Relaxed structures: P-4m2 Si3Ge(112) [diamond structure (110)] on I4/mmm BaO2(001)

2 cells of Si3Ge(112) on 6 of BaO2(001), with [11-1] along [100]; the film is strained by +3.9% and −2.2% in the plane and −0.9% along its normal. The learned potential PET-MAD placed the film on the substrate, for up to three pairs of terminations. DFT then relaxed up to 6 Å on each side of the interface, with the rest of the substrate held and the rest of the film rigid, and the same atoms of each slab alone.

The interface (Ba36Ge24H8O72Si72), relaxed in r2SCAN+rVV10:
212
Lattice="7.5807 0 0 0 11.3711 0 0 0 57.6" pbc="T T F"
O 3.787 3.781 7.137
O 7.577 3.781 7.137
O 3.787 7.572 7.137
O 7.577 7.572 7.137
O 3.787 11.362 7.137
O 7.577 11.362 7.137
Ba 1.89 1.882 7.895
Ba 5.68 1.882 7.895
Ba 1.89 5.672 7.895
Ba 5.68 5.672 7.895
Ba 1.89 9.462 7.895
Ba 5.68 9.462 7.895
O 3.784 3.783 8.63
O 7.574 3.783 8.63
O 3.784 7.573 8.63
O 7.574 7.573 8.63
O 3.784 11.364 8.63
O 7.574 11.364 8.63
O 1.892 1.897 10.534
O 5.683 1.897 10.534
O 1.892 5.687 10.534
O 5.683 5.687 10.534
O 1.892 9.477 10.534
O 5.683 9.477 10.534
Ba 3.787 3.784 11.275
Ba 7.577 3.784 11.275
Ba 3.787 7.574 11.275
Ba 7.577 7.574 11.275
Ba 3.787 11.365 11.275
Ba 7.577 11.365 11.275
O 1.895 1.895 12.012
O 5.686 1.895 12.012
O 1.895 5.686 12.012
O 5.686 5.686 12.012
O 1.895 9.476 12.012
O 5.686 9.476 12.012
O 0 0 13.929
O 3.79 0 13.929
O 0 3.79 13.929
O 3.79 3.79 13.929
O 0 7.581 13.929
O 3.79 7.581 13.929
Ba 1.895 1.895 14.674
Ba 5.686 1.895 14.674
Ba 1.895 5.686 14.674
Ba 5.686 5.686 14.674
Ba 1.895 9.476 14.674
Ba 5.686 9.476 14.674
O 0 0 15.419
O 3.79 0 15.419
O 0 3.79 15.419
O 3.79 3.79 15.419
O 0 7.581 15.419
O 3.79 7.581 15.419
O 1.895 1.895 17.335
O 5.686 1.895 17.335
O 1.895 5.686 17.335
O 5.686 5.686 17.335
O 1.895 9.476 17.335
O 5.686 9.476 17.335
Ba 0 0 18.08
Ba 3.79 0 18.08
Ba 0 3.79 18.08
Ba 3.79 3.79 18.08
Ba 0 7.581 18.08
Ba 3.79 7.581 18.08
O 1.895 1.895 18.825
O 5.686 1.895 18.825
O 1.895 5.686 18.825
O 5.686 5.686 18.825
O 1.895 9.476 18.825
O 5.686 9.476 18.825
O 0 0 20.742
O 3.79 0 20.742
O 0 3.79 20.742
O 3.79 3.79 20.742
O 0 7.581 20.742
O 3.79 7.581 20.742
Ba 1.891 9.502 21.329
Ba 5.693 9.497 21.349
Ba 5.697 1.917 21.486
Ba 1.893 5.649 21.532
Ba 5.685 5.659 21.55
Ba 1.892 1.897 21.674
O 3.811 3.753 22.22
O 7.559 3.761 22.224
O 0.004 7.727 22.196
O 3.792 7.73 22.201
O 3.801 11.262 22.23
O 7.573 11.268 22.238
O 1.885 5.704 24.1
O 5.674 5.707 24.143
O 5.744 1.844 24.154
O 1.979 1.805 24.361
Ba 0.027 7.436 24.657
Ba 3.825 7.401 24.682
Ba 3.714 3.942 24.824
Ba 3.813 0.144 24.928
Ba 7.562 3.994 24.894
Ba 0.081 0.278 25.153
O 5.757 9.46 25.216
O 1.904 9.436 25.36
O 5.624 1.984 25.625
O 5.561 10.036 26.578
O 1.819 10.008 26.745
O 3.527 6.123 26.844
O 7.559 6.149 26.839
O 0.844 2.465 27.218
Ge 5.376 3.511 27.918
Ge 5.523 8.697 27.939
Si 3.571 7.247 27.976
Si 7.497 7.288 27.957
Si 1.77 8.801 27.983
Si 7.223 2.122 28.469
Si 1.692 2.991 28.637
Si 3.783 2.024 28.72
Ge 7.351 0.235 29.905
Si 5.516 10.095 29.935
Si 1.718 10.22 29.892
Si 3.67 0.147 30.012
Si 1.716 4.82 30.02
Ge 7.315 6.113 30.032
Si 5.403 4.664 30.068
Si 3.613 6.167 30.072
Si 7.372 1.715 31.865
Si 3.627 1.752 31.863
Ge 1.694 3.209 31.864
Si 5.512 3.184 31.903
Ge 1.684 8.895 31.91
Si 5.5 8.867 31.942
Si 3.614 7.503 31.966
Si 7.358 7.466 31.971
Ge 3.613 0.341 33.845
Si 7.389 0.356 33.831
Si 5.527 4.592 33.824
Ge 3.613 6.027 33.845
Si 7.389 6.042 33.831
Si 5.527 10.278 33.824
Si 1.681 4.617 33.853
Si 1.681 10.303 33.853
Si 7.413 1.749 35.745
Si 7.413 7.435 35.745
Si 3.567 1.774 35.774
Si 1.694 3.199 35.752
Ge 5.499 3.184 35.766
Si 3.567 7.46 35.774
Si 1.694 8.885 35.752
Ge 5.499 8.87 35.766
Ge 7.385 0.341 37.687
Si 3.581 0.356 37.673
Si 1.719 4.592 37.666
Si 5.454 4.617 37.694
Si 3.581 6.042 37.673
Ge 7.385 6.027 37.687
Si 1.719 10.278 37.666
Si 5.454 10.303 37.694
Si 3.605 1.749 39.586
Si 7.34 1.774 39.615
Ge 1.691 3.184 39.608
Si 5.467 3.199 39.594
Si 3.605 7.435 39.586
Si 7.34 7.46 39.615
Ge 1.691 8.87 39.608
Si 5.467 8.885 39.594
Ge 3.577 0.341 41.529
Si 7.353 0.356 41.515
Si 1.646 4.617 41.536
Si 5.492 4.592 41.507
Ge 3.577 6.027 41.529
Si 7.353 6.042 41.515
Si 1.646 10.303 41.536
Si 5.492 10.278 41.507
Si 7.378 1.749 43.428
Si 1.659 3.199 43.436
Ge 5.463 3.184 43.449
Si 7.378 7.435 43.428
Si 1.659 8.885 43.436
Ge 5.463 8.87 43.449
Si 3.532 1.774 43.457
Si 3.532 7.46 43.457
Si 3.562 0.358 45.35
Si 1.698 4.602 45.337
Si 3.562 6.044 45.35
Si 1.698 10.287 45.337
Ge 7.362 0.344 45.367
Si 5.432 4.615 45.376
Ge 7.362 6.029 45.367
Si 5.432 10.301 45.376
Si 3.593 1.764 47.254
Si 7.335 1.781 47.289
Ge 1.681 3.194 47.284
Si 5.46 3.191 47.258
Si 3.593 7.449 47.254
Si 7.335 7.467 47.289
Ge 1.681 8.879 47.284
Si 5.46 8.876 47.258
Si 7.342 0.335 49.14
Si 5.488 4.603 49.136
Si 7.342 6.02 49.14
Si 5.488 10.288 49.136
Ge 3.588 0.325 49.153
Si 1.652 4.661 49.17
Ge 3.588 6.011 49.153
Si 1.652 10.346 49.17
H 7.308 1.136 50.402
H 3.621 1.186 50.428
H 1.654 3.832 50.412
H 5.496 3.788 50.387
H 7.308 6.821 50.402
H 3.621 6.872 50.428
H 1.654 9.517 50.412
H 5.496 9.473 50.387

The strained slab of P-4m2 Si3Ge(112) [diamond structure (110)] alone (Ge24H8Si72), relaxed in r2SCAN+rVV10:
104
Lattice="7.5807 0 0 0 11.3711 0 0 0 35.84" pbc="T T F"
Ge 5.472 3.4 6.624
Ge 5.472 9.086 6.624
Si 1.73 3.211 6.899
Si 1.73 8.897 6.898
Si 3.669 2.107 7.489
Si 7.331 2.17 7.457
Si 3.669 7.793 7.489
Si 7.331 7.855 7.457
Ge 7.361 0.272 8.841
Si 5.48 4.495 8.837
Si 1.736 4.609 8.795
Ge 7.361 5.958 8.841
Si 5.48 10.18 8.837
Si 1.736 10.295 8.795
Si 3.647 0.263 8.88
Si 3.647 5.948 8.88
Si 3.627 1.756 10.759
Si 7.383 1.752 10.784
Ge 1.71 3.205 10.76
Si 5.509 3.169 10.783
Si 3.626 7.441 10.759
Si 7.383 7.437 10.784
Ge 1.71 8.891 10.76
Si 5.509 8.855 10.783
Ge 3.618 0.331 12.709
Si 7.394 0.346 12.695
Si 1.687 4.607 12.716
Si 5.532 4.582 12.687
Ge 3.618 6.017 12.709
Si 7.394 6.032 12.695
Si 1.687 10.293 12.716
Si 5.532 10.267 12.687
Si 7.419 1.739 14.608
Si 3.573 1.764 14.637
Si 1.7 3.189 14.616
Ge 5.504 3.174 14.629
Si 3.573 7.45 14.637
Si 7.419 7.425 14.608
Si 1.7 8.874 14.616
Ge 5.504 8.859 14.629
Si 3.586 0.346 16.537
Si 1.724 4.582 16.529
Si 3.586 6.032 16.537
Si 1.724 10.267 16.529
Ge 7.391 0.331 16.55
Si 5.459 4.607 16.558
Ge 7.391 6.017 16.55
Si 5.459 10.293 16.558
Si 3.611 1.739 18.45
Si 3.611 7.425 18.45
Si 7.346 1.764 18.479
Ge 1.696 3.174 18.471
Si 5.472 3.189 18.457
Si 7.346 7.45 18.479
Ge 1.696 8.859 18.471
Si 5.472 8.874 18.457
Ge 3.583 0.331 20.392
Si 7.359 0.346 20.378
Si 1.651 4.607 20.4
Si 5.497 4.582 20.371
Ge 3.583 6.017 20.392
Si 7.359 6.032 20.378
Si 1.651 10.293 20.4
Si 5.497 10.267 20.371
Si 7.383 1.739 22.291
Si 3.537 1.764 22.321
Si 1.664 3.189 22.299
Ge 5.469 3.174 22.313
Si 3.537 7.45 22.321
Si 7.383 7.425 22.291
Si 1.664 8.874 22.299
Ge 5.469 8.859 22.313
Si 3.568 0.348 24.213
Ge 7.368 0.334 24.23
Si 1.704 4.591 24.201
Si 5.438 4.605 24.239
Si 3.568 6.034 24.213
Ge 7.368 6.019 24.23
Si 1.704 10.277 24.201
Si 5.438 10.291 24.239
Si 3.599 1.754 26.117
Ge 1.686 3.184 26.147
Si 5.465 3.18 26.121
Si 3.599 7.439 26.117
Ge 1.686 8.869 26.147
Si 5.465 8.866 26.121
Si 7.341 1.771 26.153
Si 7.341 7.457 26.153
Ge 3.594 0.315 28.016
Si 7.348 0.325 28.004
Si 5.493 4.593 27.999
Si 1.657 4.65 28.033
Ge 3.594 6.001 28.016
Si 7.348 6.01 28.004
Si 1.657 10.336 28.033
Si 5.493 10.278 27.999
H 7.314 1.125 29.265
H 3.626 1.176 29.291
H 1.659 3.821 29.276
H 5.502 3.778 29.25
H 7.314 6.811 29.265
H 3.626 6.861 29.291
H 1.659 9.507 29.276
H 5.502 9.463 29.25
